Relaxed structures from a DFT study of the reaction C6H17N2Si* + H2 → SiMe2(NMe2)2 + H* at a full inhibitor layer of bis(dimethylamino)dimethylsilane (bound by SiMe2(NMe2)2 → SiC6H17N2* + ½ H2; 2.0 per nm²) on bare Mo(110)

They can include metastable forms and reference structures, such as a clean host or a free molecule. Learned potentials proposed many of the starting structures, and made any amorphous part.

A slab (C18H53Mo88N6Si3), relaxed in r2SCAN+rVV10 with the first 44 atoms held:
168
Lattice="12.9631 0 0 -6.1003 11.8623 0 0 0 27.5" pbc="T T F"
Mo 6.482 0 6
Mo 9.15 0.539 6
Mo 11.819 1.078 6
Mo 1.525 1.618 6
Mo 4.194 2.157 6
Mo 6.863 2.696 6
Mo 9.532 3.235 6
Mo -0.762 3.774 6
Mo 1.906 4.314 6
Mo 4.575 4.853 6
Mo 7.244 5.392 6
Mo -3.05 5.931 6
Mo -0.381 6.47 6
Mo 2.288 7.01 6
Mo 4.957 7.549 6
Mo 7.625 8.088 6
Mo -2.669 8.627 6
Mo 0 9.166 6
Mo 2.669 9.706 6
Mo 5.338 10.245 6
Mo -4.957 10.784 6
Mo -2.288 11.323 6
Mo 0 0 8.223
Mo 2.669 0.539 8.223
Mo 5.338 1.078 8.223
Mo 8.007 1.618 8.223
Mo 10.676 2.157 8.223
Mo 0.381 2.696 8.223
Mo 3.05 3.235 8.223
Mo 5.719 3.774 8.223
Mo 8.388 4.314 8.223
Mo -1.906 4.853 8.223
Mo 0.763 5.392 8.223
Mo 3.431 5.931 8.223
Mo 6.1 6.47 8.223
Mo 8.769 7.01 8.223
Mo -1.525 7.549 8.223
Mo 1.144 8.088 8.223
Mo 3.813 8.627 8.223
Mo 6.482 9.166 8.223
Mo -3.813 9.706 8.223
Mo -1.144 10.245 8.223
Mo 1.525 10.784 8.223
Mo 4.194 11.323 8.223
Mo 1.516 1.613 10.441
Mo 6.868 2.694 10.435
Mo -0.383 6.459 10.445
Mo 2.264 7.023 10.424
Mo 5.363 10.233 10.434
Mo -4.966 10.798 10.443
Mo 6.489 0.011 10.462
Mo 9.159 0.548 10.478
Mo 11.809 1.072 10.462
Mo 4.206 2.158 10.462
Mo 9.52 3.23 10.476
Mo -0.794 3.759 10.454
Mo 1.914 4.329 10.467
Mo 4.573 4.864 10.45
Mo 7.257 5.406 10.482
Mo -3.044 5.94 10.475
Mo 4.937 7.539 10.476
Mo 7.63 8.088 10.478
Mo -2.682 8.618 10.478
Mo -0.007 9.165 10.455
Mo 2.669 9.716 10.46
Mo -2.288 11.308 10.463
Mo 0.814 5.365 12.545
Mo 2.668 0.544 12.632
Mo 5.317 1.127 12.614
Mo 7.961 1.654 12.639
Mo 0.368 2.679 12.58
Mo 3.019 3.237 12.592
Mo 5.631 3.815 12.576
Mo 8.411 4.347 12.587
Mo -1.92 4.816 12.585
Mo 6.113 6.51 12.642
Mo -1.481 7.499 12.632
Mo 1.178 8.057 12.567
Mo 3.816 8.602 12.565
Mo 6.487 9.169 12.577
Mo -3.754 9.691 12.641
Mo -1.138 10.271 12.609
Mo 1.543 10.721 12.627
Mo 4.141 11.325 12.611
Mo 6.852 11.822 12.57
Mo 10.739 2.113 12.744
Mo 3.458 5.913 12.683
Mo 8.725 7.033 12.77
H 1.91 2.074 13.684
H 4.073 0.635 13.91
C 4.882 5.406 14.423
H 5.357 4.36 14.529
C -2.63 9.978 14.616
C 3.102 10.996 14.598
H 5.75 6.099 14.676
H -1.537 10.256 14.695
H 2.016 10.707 14.72
H 8.77 3.649 14.918
H -2.159 5.471 14.917
H 5.736 11.541 14.947
N 7.932 1.718 15.042
N -1.318 7.403 15.012
H -0.038 1.075 15.128
H -0.401 5.523 15.108
H 0.794 7.439 15.081
H 7.748 9.453 15.104
H 3.621 10.18 15.111
N 10.868 1.576 15.167
H 5.833 1.666 15.181
N 8.703 7.543 15.222
H 3.885 7.928 15.167
H -3.099 10.815 15.151
H 7.033 3.593 15.263
H 6.654 8.075 15.257
H 0.031 9.029 15.322
H 6.597 0.092 15.409
C -1.336 5.994 15.422
C 11.979 0.635 15.468
Si 9.334 0.715 15.515
C 7.99 3.118 15.48
H 1.244 3.188 15.513
C -0.056 7.966 15.548
Si -2.715 8.396 15.533
C 6.695 1.154 15.63
C 7.613 8.483 15.595
H -0.856 3.191 15.657
H 9.209 5.573 15.833
H 7.49 5.919 15.756
H 10.395 3.534 15.85
H 3.337 1.775 16.049
C 11.154 2.774 15.984
H 1.303 4.893 15.977
C 8.462 6.331 16.028
Si 4.073 5.235 16.131
C 3.502 7.936 16.196
H 2.638 8.611 16.224
C 1.63 3.893 16.261
N 3.068 3.852 16.326
H 12.058 0.446 16.548
H -1.442 5.873 16.513
H 8.193 3.211 16.56
N 3.115 6.604 16.591
H 0.013 7.807 16.632
H 6.67 1.313 16.718
H 7.572 8.626 16.685
C 3.564 2.569 16.774
H 4.644 2.597 16.91
H 4.28 8.372 16.852
H 11.225 2.518 17.051
H 8.453 6.561 17.103
H 1.182 3.638 17.237
H 6.213 4.329 17.211
C 9.244 0.492 17.384
C 5.442 5.071 17.421
C -2.565 8.597 17.399
H 5.944 6.037 17.535
H -1.714 9.24 17.634
H 2.313 11.692 17.638
H 3.112 2.29 17.739
H 10.153 0.018 17.763
H -3.452 9.081 17.815
H 9.105 1.427 17.935
C 2.587 6.588 17.944
H -2.425 7.653 17.934
H 1.697 7.226 18.014
H 2.302 5.576 18.234
H 4.997 4.819 18.388
H 3.314 6.963 18.683

A slab (C18H53Mo88N6Si3), relaxed in r2SCAN+rVV10 with the first 44 atoms held:
168
Lattice="12.9631 0 0 -6.1003 11.8623 0 0 0 27.5" pbc="T T F"
Mo 6.482 0 6
Mo 9.15 0.539 6
Mo 11.819 1.078 6
Mo 1.525 1.618 6
Mo 4.194 2.157 6
Mo 6.863 2.696 6
Mo 9.532 3.235 6
Mo -0.762 3.774 6
Mo 1.906 4.314 6
Mo 4.575 4.853 6
Mo 7.244 5.392 6
Mo -3.05 5.931 6
Mo -0.381 6.47 6
Mo 2.288 7.01 6
Mo 4.957 7.549 6
Mo 7.625 8.088 6
Mo -2.669 8.627 6
Mo 0 9.166 6
Mo 2.669 9.706 6
Mo 5.338 10.245 6
Mo -4.957 10.784 6
Mo -2.288 11.323 6
Mo 0 0 8.223
Mo 2.669 0.539 8.223
Mo 5.338 1.078 8.223
Mo 8.007 1.618 8.223
Mo 10.676 2.157 8.223
Mo 0.381 2.696 8.223
Mo 3.05 3.235 8.223
Mo 5.719 3.774 8.223
Mo 8.388 4.314 8.223
Mo -1.906 4.853 8.223
Mo 0.763 5.392 8.223
Mo 3.431 5.931 8.223
Mo 6.1 6.47 8.223
Mo 8.769 7.01 8.223
Mo -1.525 7.549 8.223
Mo 1.144 8.088 8.223
Mo 3.813 8.627 8.223
Mo 6.482 9.166 8.223
Mo -3.813 9.706 8.223
Mo -1.144 10.245 8.223
Mo 1.525 10.784 8.223
Mo 4.194 11.323 8.223
Mo 1.516 1.615 10.441
Mo 6.869 2.692 10.432
Mo 4.572 4.864 10.449
Mo -0.382 6.46 10.446
Mo 2.265 7.023 10.425
Mo 5.363 10.234 10.435
Mo -4.966 10.799 10.444
Mo 6.488 0.009 10.462
Mo 9.158 0.547 10.478
Mo 11.809 1.072 10.463
Mo 4.205 2.157 10.463
Mo 9.52 3.23 10.476
Mo -0.794 3.76 10.454
Mo 1.915 4.329 10.467
Mo 7.257 5.405 10.48
Mo -3.044 5.94 10.475
Mo 4.938 7.539 10.476
Mo 7.63 8.089 10.478
Mo -2.682 8.618 10.477
Mo -0.007 9.165 10.454
Mo 2.669 9.716 10.461
Mo -2.289 11.308 10.464
Mo 0.816 5.365 12.545
Mo 2.669 0.545 12.635
Mo 5.317 1.126 12.616
Mo 7.958 1.657 12.635
Mo 0.368 2.679 12.581
Mo 3.016 3.234 12.595
Mo 5.632 3.814 12.569
Mo 8.413 4.347 12.587
Mo -1.923 4.821 12.586
Mo 6.116 6.51 12.64
Mo -1.483 7.502 12.632
Mo 1.18 8.056 12.569
Mo 3.819 8.601 12.568
Mo 6.483 9.17 12.579
Mo -3.754 9.695 12.64
Mo -1.139 10.271 12.61
Mo 1.541 10.716 12.63
Mo 4.133 11.327 12.615
Mo 6.852 11.825 12.57
Mo 10.738 2.114 12.741
Mo 3.465 5.914 12.683
Mo 8.722 7.037 12.766
H 1.902 2.081 13.69
H 4.065 0.665 13.919
C 4.904 5.388 14.41
H 5.385 4.341 14.503
C -2.628 9.986 14.615
C 3.076 11.006 14.6
H 5.772 6.08 14.67
H -1.531 10.251 14.693
H 1.987 10.728 14.722
H 8.828 3.653 14.884
H -2.249 5.491 14.904
H 5.715 11.529 14.939
N 7.935 1.75 15.037
N -1.347 7.393 15.013
H -0.05 1.057 15.122
H -0.489 5.482 15.081
H 0.765 7.408 15.076
H 7.751 9.488 15.073
H 3.586 10.188 15.116
N 10.86 1.569 15.174
H 5.837 1.751 15.179
H 7.085 3.653 15.214
N 8.681 7.567 15.227
H 4.052 7.919 15.192
H 6.638 8.123 15.231
H -3.087 10.828 15.151
H 6.563 0.16 15.419
C 8.026 3.155 15.449
H 1.031 3.607 15.35
C -1.404 5.981 15.408
H 0.02 8.994 15.361
C 11.966 0.62 15.464
Si 9.318 0.724 15.516
Si -2.73 8.406 15.534
C 6.686 1.221 15.633
C -0.079 7.927 15.562
C 7.599 8.526 15.574
H -0.852 3.162 15.689
H 7.443 5.968 15.773
H 10.404 3.525 15.88
H 1.356 5.248 15.924
H 9.155 5.6 15.884
H 2.752 1.835 15.958
C 11.153 2.755 16.006
C 1.514 4.193 16.146
Si 4.095 5.18 16.11
C 8.416 6.373 16.051
N 2.924 3.918 16.206
C 3.642 7.949 16.209
H 2.742 8.577 16.185
H 12.049 0.424 16.543
H 8.219 3.266 16.528
H -1.504 5.851 16.498
C 3.202 2.565 16.642
H -0.01 7.741 16.642
H 6.666 1.389 16.719
H 4.273 2.372 16.666
N 3.318 6.62 16.656
H 7.546 8.684 16.661
H 4.377 8.454 16.863
H 11.217 2.486 17.07
H 1.018 3.955 17.104
H 8.396 6.625 17.121
H 5.974 3.809 17.157
C 9.228 0.502 17.384
C 5.409 4.714 17.381
C -2.578 8.607 17.4
H 6.126 5.527 17.512
H -1.721 9.243 17.636
H 2.285 11.72 17.643
H 2.799 2.382 17.651
H 10.129 0.011 17.759
H -3.461 9.098 17.815
H 9.111 1.439 17.937
H -2.445 7.662 17.934
C 2.751 6.615 17.989
H 1.829 7.211 18.02
H 4.917 4.556 18.346
H 2.502 5.598 18.298
H 3.44 7.039 18.737

A slab (C18H51Mo88N6Si3), relaxed in r2SCAN+rVV10 with the first 44 atoms held:
166
Lattice="12.9631 0 0 -6.1003 11.8623 0 0 0 27.5" pbc="T T F"
Mo 6.482 0 6
Mo 9.15 0.539 6
Mo 11.819 1.078 6
Mo 1.525 1.618 6
Mo 4.194 2.157 6
Mo 6.863 2.696 6
Mo 9.532 3.235 6
Mo -0.762 3.774 6
Mo 1.906 4.314 6
Mo 4.575 4.853 6
Mo 7.244 5.392 6
Mo -3.05 5.931 6
Mo -0.381 6.47 6
Mo 2.288 7.01 6
Mo 4.957 7.549 6
Mo 7.625 8.088 6
Mo -2.669 8.627 6
Mo 0 9.166 6
Mo 2.669 9.706 6
Mo 5.338 10.245 6
Mo -4.957 10.784 6
Mo -2.288 11.323 6
Mo 0 0 8.223
Mo 2.669 0.539 8.223
Mo 5.338 1.078 8.223
Mo 8.007 1.618 8.223
Mo 10.676 2.157 8.223
Mo 0.381 2.696 8.223
Mo 3.05 3.235 8.223
Mo 5.719 3.774 8.223
Mo 8.388 4.314 8.223
Mo -1.906 4.853 8.223
Mo 0.763 5.392 8.223
Mo 3.431 5.931 8.223
Mo 6.1 6.47 8.223
Mo 8.769 7.01 8.223
Mo -1.525 7.549 8.223
Mo 1.144 8.088 8.223
Mo 3.813 8.627 8.223
Mo 6.482 9.166 8.223
Mo -3.813 9.706 8.223
Mo -1.144 10.245 8.223
Mo 1.525 10.784 8.223
Mo 4.194 11.323 8.223
Mo 6.872 2.687 10.433
Mo -0.378 6.457 10.448
Mo 2.261 7.021 10.423
Mo 5.359 10.237 10.439
Mo -4.971 10.796 10.436
Mo 6.48 0.004 10.46
Mo 9.163 0.545 10.477
Mo 11.811 1.075 10.467
Mo 1.545 1.627 10.464
Mo 4.201 2.158 10.461
Mo 9.518 3.229 10.479
Mo -0.79 3.761 10.462
Mo 1.911 4.319 10.473
Mo 4.561 4.849 10.455
Mo 7.255 5.404 10.475
Mo -3.044 5.943 10.476
Mo 4.941 7.542 10.466
Mo 7.633 8.096 10.471
Mo -2.675 8.618 10.481
Mo -0.008 9.163 10.46
Mo 2.671 9.716 10.458
Mo -2.287 11.314 10.459
Mo 5.653 3.801 12.546
Mo 2.683 0.57 12.568
Mo 5.328 1.098 12.588
Mo 7.973 1.648 12.639
Mo 0.366 2.688 12.557
Mo 8.409 4.347 12.586
Mo -1.93 4.83 12.585
Mo 0.808 5.369 12.556
Mo 3.467 5.911 12.625
Mo 6.12 6.521 12.619
Mo 1.167 8.053 12.56
Mo 3.812 8.604 12.565
Mo 6.485 9.181 12.57
Mo -3.76 9.711 12.626
Mo -1.15 10.299 12.63
Mo 1.539 10.717 12.625
Mo 4.154 11.328 12.614
Mo 6.859 11.855 12.578
Mo -1.496 7.507 12.654
Mo 10.715 2.112 12.752
Mo 2.986 3.19 12.754
Mo 8.714 7.05 12.756
C 4.964 5.34 14.321
H 5.591 4.366 14.427
C -2.667 10.07 14.608
C 3.091 10.919 14.583
H 5.698 6.108 14.702
H -1.562 10.311 14.698
H 1.997 10.639 14.689
H 0.736 3.278 14.973
H 8.754 3.579 14.98
H -2.325 5.557 14.959
H -0.096 1.003 15.126
H 5.816 1.608 15.123
N 7.908 1.652 15.056
H 1.254 4.982 15.08
N -1.416 7.455 15.058
H 7.714 9.562 15.055
H 3.583 10.089 15.106
H -3.123 10.917 15.141
H 5.664 11.479 15.082
N 10.819 1.53 15.229
H 0.689 7.428 15.167
N 8.618 7.631 15.231
H 3.886 7.679 15.197
H 6.581 8.207 15.169
H 6.563 0.023 15.348
H 7.028 3.529 15.336
N 2.792 3.569 15.287
H -0.59 5.543 15.275
H -0.019 9.038 15.359
Si 9.298 0.631 15.519
C 11.932 0.598 15.541
H 2.257 1.554 15.518
C 7.979 3.04 15.537
C 1.403 3.979 15.493
C -1.519 6.06 15.509
Si -2.799 8.488 15.534
C 7.535 8.599 15.546
C 6.658 1.08 15.597
C -0.15 7.985 15.613
H 3.961 1.877 15.809
H 10.43 3.55 15.764
Si 3.934 4.88 15.785
H 8.99 5.62 15.821
H 7.31 6.116 15.859
C 2.959 2.267 15.963
H -0.883 3.018 15.993
C 11.041 2.716 16.084
C 8.331 6.445 16.063
C 3.485 7.594 16.213
H 2.613 8.258 16.275
N 3.107 6.223 16.489
H 12.054 0.473 16.627
H 8.183 3.1 16.619
H 1.126 3.993 16.56
H -1.702 5.981 16.593
H 7.446 8.754 16.632
H 6.594 1.218 16.686
H -0.114 7.856 16.704
H 5.501 3.221 16.898
H 4.239 7.969 16.926
H 2.756 2.342 17.042
H 10.84 2.495 17.143
H 8.41 6.675 17.135
C 4.995 4.149 17.158
C 9.175 0.343 17.38
H 5.762 4.881 17.43
C -2.679 8.734 17.4
H -1.824 9.372 17.636
H 2.256 11.511 17.585
C 2.505 6.09 17.801
H -3.567 9.243 17.781
H 3.988 11.738 17.759
H 1.558 6.644 17.852
H 8.999 1.246 17.97
H 2.288 5.047 18.037
H -2.564 7.806 17.967
H 4.404 3.954 18.057
H 3.16 6.48 18.596

A slab (C12H35Mo88N4Si2), relaxed in r2SCAN+rVV10 with the first 44 atoms held:
141
Lattice="12.9631 0 0 -6.1003 11.8623 0 0 0 27.5" pbc="T T F"
Mo 6.482 0 6
Mo 9.15 0.539 6
Mo 11.819 1.078 6
Mo 1.525 1.618 6
Mo 4.194 2.157 6
Mo 6.863 2.696 6
Mo 9.532 3.235 6
Mo -0.762 3.774 6
Mo 1.906 4.314 6
Mo 4.575 4.853 6
Mo 7.244 5.392 6
Mo -3.05 5.931 6
Mo -0.381 6.47 6
Mo 2.288 7.01 6
Mo 4.957 7.549 6
Mo 7.625 8.088 6
Mo -2.669 8.627 6
Mo 0 9.166 6
Mo 2.669 9.706 6
Mo 5.338 10.245 6
Mo -4.957 10.784 6
Mo -2.288 11.323 6
Mo 0 0 8.223
Mo 2.669 0.539 8.223
Mo 5.338 1.078 8.223
Mo 8.007 1.618 8.223
Mo 10.676 2.157 8.223
Mo 0.381 2.696 8.223
Mo 3.05 3.235 8.223
Mo 5.719 3.774 8.223
Mo 8.388 4.314 8.223
Mo -1.906 4.853 8.223
Mo 0.763 5.392 8.223
Mo 3.431 5.931 8.223
Mo 6.1 6.47 8.223
Mo 8.769 7.01 8.223
Mo -1.525 7.549 8.223
Mo 1.144 8.088 8.223
Mo 3.813 8.627 8.223
Mo 6.482 9.166 8.223
Mo -3.813 9.706 8.223
Mo -1.144 10.245 8.223
Mo 1.525 10.784 8.223
Mo 4.194 11.323 8.223
Mo 6.875 2.682 10.43
Mo -0.377 6.459 10.445
Mo 2.265 7.025 10.436
Mo -4.969 10.789 10.431
Mo 6.478 -0.001 10.458
Mo 9.152 0.54 10.461
Mo 11.814 1.077 10.455
Mo 1.542 1.628 10.47
Mo 4.202 2.16 10.457
Mo 9.524 3.244 10.461
Mo -0.769 3.767 10.457
Mo 1.908 4.319 10.475
Mo 4.558 4.849 10.461
Mo 7.25 5.405 10.474
Mo -3.044 5.941 10.468
Mo 4.952 7.542 10.464
Mo 7.629 8.096 10.465
Mo -2.678 8.614 10.48
Mo -0.011 9.157 10.472
Mo 2.674 9.71 10.465
Mo 5.347 10.243 10.456
Mo -2.29 11.31 10.464
Mo 12.959 0.006 12.585
Mo 2.672 0.553 12.56
Mo 5.355 1.091 12.581
Mo 8.009 1.618 12.593
Mo 10.664 2.155 12.605
Mo 0.358 2.681 12.597
Mo 5.693 3.765 12.579
Mo 8.397 4.328 12.58
Mo -1.915 4.83 12.595
Mo 0.811 5.371 12.55
Mo 3.464 5.88 12.626
Mo 6.096 6.528 12.609
Mo -1.487 7.491 12.644
Mo 1.165 8.064 12.587
Mo 3.823 8.665 12.599
Mo 6.473 9.199 12.591
Mo -3.774 9.693 12.637
Mo -1.175 10.288 12.634
Mo 1.531 10.799 12.623
Mo 4.211 11.366 12.605
Mo 3.003 3.179 12.747
Mo 8.706 7.026 12.757
H 2.217 9.234 13.703
C 4.98 5.292 14.316
H 5.745 4.421 14.444
C -2.665 9.941 14.623
H -1.579 10.229 14.736
H 5.595 6.123 14.751
H -2.191 5.371 14.938
N -1.378 7.34 15.019
H 0.961 2.532 15.078
H 0.728 7.375 15.109
N 2.951 3.249 15.194
H -0.443 5.477 15.224
H 3.739 7.509 15.243
N 8.65 7.462 15.172
H 6.609 8.044 15.2
H 7.735 9.401 15.183
H -3.168 10.748 15.169
H 2.903 1.148 15.274
H -0.025 8.967 15.34
H 4.529 1.834 15.409
H 1.12 4.283 15.398
C -1.405 5.934 15.46
Si -2.778 8.335 15.518
C 1.536 3.304 15.615
H 9.003 5.389 15.556
C -0.122 7.907 15.567
C 7.57 8.399 15.591
C 3.489 1.967 15.706
Si 3.923 4.691 15.721
H 7.356 5.927 15.793
C 8.401 6.211 15.93
C 3.382 7.317 16.258
N 2.924 5.94 16.39
H 2.557 8.013 16.445
H -1.577 5.842 16.543
H 1.431 3.088 16.688
H 5.839 3.403 16.724
H -0.067 7.754 16.653
H 7.504 8.457 16.685
H 3.404 1.909 16.8
H 8.579 6.35 17.005
H 4.186 7.559 16.973
C 5.082 4.106 17.081
C -2.669 8.551 17.383
H 5.606 4.985 17.469
H -1.797 9.163 17.626
C 2.361 5.721 17.714
H 1.453 6.322 17.844
H -3.542 9.083 17.767
H 4.565 3.642 17.924
H 2.09 4.676 17.866
H -2.581 7.614 17.94
H 3.062 6.004 18.514

A slab (C12H35Mo88N4Si2), relaxed in r2SCAN+rVV10 with the first 44 atoms held:
141
Lattice="12.9631 0 0 -6.1003 11.8623 0 0 0 27.5" pbc="T T F"
Mo 6.482 0 6
Mo 9.15 0.539 6
Mo 11.819 1.078 6
Mo 1.525 1.618 6
Mo 4.194 2.157 6
Mo 6.863 2.696 6
Mo 9.532 3.235 6
Mo -0.762 3.774 6
Mo 1.906 4.314 6
Mo 4.575 4.853 6
Mo 7.244 5.392 6
Mo -3.05 5.931 6
Mo -0.381 6.47 6
Mo 2.288 7.01 6
Mo 4.956 7.549 6
Mo 7.625 8.088 6
Mo -2.669 8.627 6
Mo 0 9.166 6
Mo 2.669 9.706 6
Mo 5.338 10.245 6
Mo -4.956 10.784 6
Mo -2.288 11.323 6
Mo 0 0 8.223
Mo 2.669 0.539 8.223
Mo 5.338 1.078 8.223
Mo 8.007 1.618 8.223
Mo 10.676 2.157 8.223
Mo 0.381 2.696 8.223
Mo 3.05 3.235 8.223
Mo 5.719 3.774 8.223
Mo 8.388 4.314 8.223
Mo -1.906 4.853 8.223
Mo 0.763 5.392 8.223
Mo 3.431 5.931 8.223
Mo 6.1 6.47 8.223
Mo 8.769 7.01 8.223
Mo -1.525 7.549 8.223
Mo 1.144 8.088 8.223
Mo 3.813 8.627 8.223
Mo 6.482 9.166 8.223
Mo -3.813 9.706 8.223
Mo -1.144 10.245 8.223
Mo 1.525 10.784 8.223
Mo 4.194 11.323 8.223
Mo 6.876 2.68 10.431
Mo -0.378 6.457 10.445
Mo 2.267 7.021 10.431
Mo -4.971 10.791 10.43
Mo 9.156 0.539 10.466
Mo 11.818 1.078 10.453
Mo 1.543 1.629 10.468
Mo 4.203 2.16 10.458
Mo 9.527 3.244 10.458
Mo -0.768 3.768 10.456
Mo 1.91 4.318 10.477
Mo 4.56 4.848 10.462
Mo 7.249 5.405 10.474
Mo -3.045 5.94 10.467
Mo 4.946 7.536 10.463
Mo 7.626 8.097 10.468
Mo -2.68 8.616 10.481
Mo -0.013 9.159 10.467
Mo 2.67 9.706 10.465
Mo 5.344 10.245 10.464
Mo -2.292 11.31 10.464
Mo 0.371 11.853 10.459
Mo 12.952 0.004 12.585
Mo 2.678 0.557 12.558
Mo 5.348 1.091 12.582
Mo 8.007 1.628 12.583
Mo 10.662 2.151 12.605
Mo 0.36 2.68 12.591
Mo 5.697 3.769 12.579
Mo 8.4 4.335 12.581
Mo -1.917 4.823 12.596
Mo 0.806 5.359 12.555
Mo 3.462 5.893 12.628
Mo 6.096 6.529 12.608
Mo -1.494 7.485 12.642
Mo 1.157 8.052 12.564
Mo 3.78 8.637 12.604
Mo 6.488 9.202 12.582
Mo -3.773 9.697 12.637
Mo -1.16 10.285 12.641
Mo 1.503 10.775 12.627
Mo 4.203 11.357 12.623
Mo 3.003 3.181 12.755
Mo 8.713 7.026 12.754
H 3.127 10.204 13.732
C 4.978 5.3 14.316
H 5.721 4.412 14.454
C -2.669 9.944 14.624
H 5.609 6.122 14.746
H -1.588 10.25 14.742
H -2.118 5.376 14.95
N -1.349 7.363 15.012
H 1.043 2.433 15.14
H 0.756 7.432 15.092
N 2.992 3.252 15.212
H -0.371 5.523 15.223
H 3.702 7.546 15.201
N 8.67 7.45 15.171
H 6.621 8.003 15.217
H 7.725 9.375 15.182
H -3.186 10.746 15.168
H 3.068 1.15 15.288
H -0.021 9.018 15.303
H 4.651 1.928 15.403
H 1.11 4.187 15.449
C -1.342 5.961 15.464
C -0.099 7.959 15.546
Si -2.765 8.336 15.516
H 9.065 5.387 15.558
C 7.579 8.373 15.597
C 3.609 2.001 15.715
C 1.585 3.233 15.664
Si 3.908 4.732 15.725
H 7.403 5.886 15.776
C 8.439 6.194 15.925
C 3.358 7.351 16.222
N 2.874 5.98 16.348
H 2.55 8.059 16.433
H -1.503 5.872 16.549
H -0.036 7.823 16.634
H 1.517 3.02 16.741
H 7.524 8.435 16.692
H 3.543 1.939 16.809
H 5.836 3.524 16.802
H 4.179 7.573 16.924
H 8.603 6.337 17.002
C 5.058 4.22 17.123
C -2.652 8.544 17.383
H 5.556 5.124 17.492
H -1.795 9.176 17.626
C 2.298 5.776 17.67
H 1.994 4.74 17.817
H 1.409 6.404 17.795
H -3.537 9.05 17.775
H -2.538 7.605 17.931
H 4.537 3.771 17.972
H 3.002 6.037 18.475

A slab (C18H51Mo88N6Si3), relaxed in r2SCAN+rVV10 with the first 44 atoms held:
166
Lattice="12.9631 0 0 -6.1003 11.8623 0 0 0 27.5" pbc="T T F"
Mo 6.482 0 6
Mo 9.15 0.539 6
Mo 11.819 1.078 6
Mo 1.525 1.618 6
Mo 4.194 2.157 6
Mo 6.863 2.696 6
Mo 9.532 3.235 6
Mo -0.762 3.774 6
Mo 1.906 4.314 6
Mo 4.575 4.853 6
Mo 7.244 5.392 6
Mo -3.05 5.931 6
Mo -0.381 6.47 6
Mo 2.288 7.01 6
Mo 4.957 7.549 6
Mo 7.625 8.088 6
Mo -2.669 8.627 6
Mo 0 9.166 6
Mo 2.669 9.706 6
Mo 5.338 10.245 6
Mo -4.957 10.784 6
Mo -2.288 11.323 6
Mo 0 0 8.223
Mo 2.669 0.539 8.223
Mo 5.338 1.078 8.223
Mo 8.007 1.618 8.223
Mo 10.676 2.157 8.223
Mo 0.381 2.696 8.223
Mo 3.05 3.235 8.223
Mo 5.719 3.774 8.223
Mo 8.388 4.314 8.223
Mo -1.906 4.853 8.223
Mo 0.763 5.392 8.223
Mo 3.431 5.931 8.223
Mo 6.1 6.47 8.223
Mo 8.769 7.01 8.223
Mo -1.525 7.549 8.223
Mo 1.144 8.088 8.223
Mo 3.813 8.627 8.223
Mo 6.482 9.166 8.223
Mo -3.813 9.706 8.223
Mo -1.144 10.245 8.223
Mo 1.525 10.784 8.223
Mo 4.194 11.323 8.223
Mo 6.872 2.686 10.431
Mo -0.379 6.456 10.448
Mo 2.261 7.021 10.424
Mo 5.359 10.237 10.439
Mo -4.972 10.796 10.436
Mo 6.48 0.005 10.459
Mo 9.164 0.545 10.477
Mo 11.812 1.075 10.467
Mo 1.546 1.627 10.465
Mo 4.201 2.159 10.461
Mo 9.518 3.231 10.478
Mo -0.788 3.761 10.462
Mo 1.912 4.32 10.473
Mo 4.56 4.85 10.454
Mo 7.255 5.404 10.475
Mo -3.044 5.944 10.478
Mo 4.94 7.542 10.467
Mo 7.632 8.096 10.473
Mo -2.675 8.618 10.482
Mo -0.008 9.163 10.46
Mo 2.67 9.715 10.458
Mo -2.287 11.313 10.459
Mo 5.652 3.8 12.542
Mo 2.682 0.569 12.567
Mo 5.327 1.098 12.587
Mo 7.973 1.65 12.637
Mo 0.366 2.69 12.556
Mo 8.408 4.345 12.587
Mo -1.93 4.83 12.585
Mo 0.808 5.37 12.557
Mo 3.466 5.91 12.626
Mo 6.12 6.52 12.621
Mo 1.168 8.052 12.56
Mo 3.813 8.604 12.564
Mo 6.485 9.183 12.571
Mo -3.759 9.709 12.627
Mo -1.149 10.299 12.63
Mo 1.541 10.717 12.623
Mo 4.153 11.328 12.612
Mo 6.859 11.855 12.578
Mo -1.493 7.508 12.656
Mo 10.714 2.116 12.752
Mo 2.986 3.19 12.753
Mo 8.712 7.05 12.756
C 4.961 5.334 14.318
H 5.574 4.35 14.423
C -2.663 10.066 14.607
C 3.09 10.926 14.584
H 5.705 6.093 14.699
H -1.559 10.305 14.699
H 1.997 10.642 14.687
H 0.747 3.256 14.974
H 8.732 3.593 14.973
H -2.324 5.546 14.969
H 5.683 11.503 15.029
H -0.093 1.035 15.147
H 5.811 1.602 15.106
N 7.903 1.657 15.051
H 1.249 4.961 15.122
N -1.419 7.45 15.061
H 7.72 9.567 15.057
H 3.584 10.097 15.108
H -3.12 10.913 15.137
N 10.815 1.537 15.224
H 0.684 7.409 15.191
N 8.616 7.633 15.234
H 3.887 7.674 15.193
H 6.581 8.216 15.164
H 6.565 0.021 15.339
H 7.007 3.526 15.329
N 2.8 3.558 15.292
H -0.588 5.542 15.281
H -0.013 9.027 15.36
Si 9.295 0.639 15.519
C 11.933 0.607 15.527
H 2.282 1.54 15.525
C 7.962 3.046 15.531
C 1.408 3.951 15.509
C -1.519 6.054 15.514
Si -2.798 8.486 15.536
C 7.536 8.603 15.546
C 6.653 1.079 15.585
C -0.154 7.978 15.622
H 3.987 1.873 15.792
H 10.361 3.523 15.835
Si 3.933 4.878 15.787
H 8.995 5.628 15.84
H -0.911 3.083 15.907
H 7.311 6.112 15.853
C 2.986 2.256 15.962
C 11.043 2.719 16.081
C 8.327 6.449 16.068
C 3.481 7.591 16.207
H 2.611 8.257 16.266
N 3.098 6.222 16.483
H 12.033 0.444 16.611
H 8.165 3.109 16.612
H 1.132 3.934 16.577
H -1.698 5.978 16.599
H 7.442 8.758 16.632
H 6.581 1.218 16.674
H -0.128 7.859 16.715
H 5.499 3.23 16.914
H 4.233 7.964 16.923
H 2.798 2.326 17.043
H 10.946 2.468 17.147
H 8.391 6.687 17.14
C 4.995 4.161 17.166
C 9.173 0.362 17.38
H 5.763 4.894 17.431
C -2.679 8.736 17.402
H -1.827 9.379 17.635
H 2.235 11.557 17.596
C 2.509 6.088 17.801
H -3.57 9.241 17.782
H 3.973 11.731 17.755
H 1.575 6.661 17.866
H 9.029 1.273 17.966
H 2.273 5.048 18.028
H -2.559 7.809 17.969
H 4.404 3.975 18.066
H 3.179 6.457 18.593
